Relaxed surfaces of Ba3Nb2O7 (I4/mmm)

Miller indices refer to the conventional cell with roughly a = 4.2 Å, c = 21.8 Å. A slab's termination, or an adsorbate's site, needn't be the most stable one. Unless it was free, the lattice is the bulk crystal's, which may come from another functional.

A (001) slab (Ba3Nb2O7), relaxed in r2SCAN:
12
Lattice="4.0929 0 0 0 4.0929 0 0 0 24.0534" pbc="T T F"
O 0 0 7.958
Ba 2.046 2.046 7.989
Nb 0 0 9.948
O 2.046 0 9.958
O 0 2.046 9.958
O 0 0 12.027
Ba 2.046 2.046 12.027
Nb 0 0 14.106
O 2.046 0 14.096
O 0 2.046 14.096
O 0 0 16.095
Ba 2.046 2.046 16.064
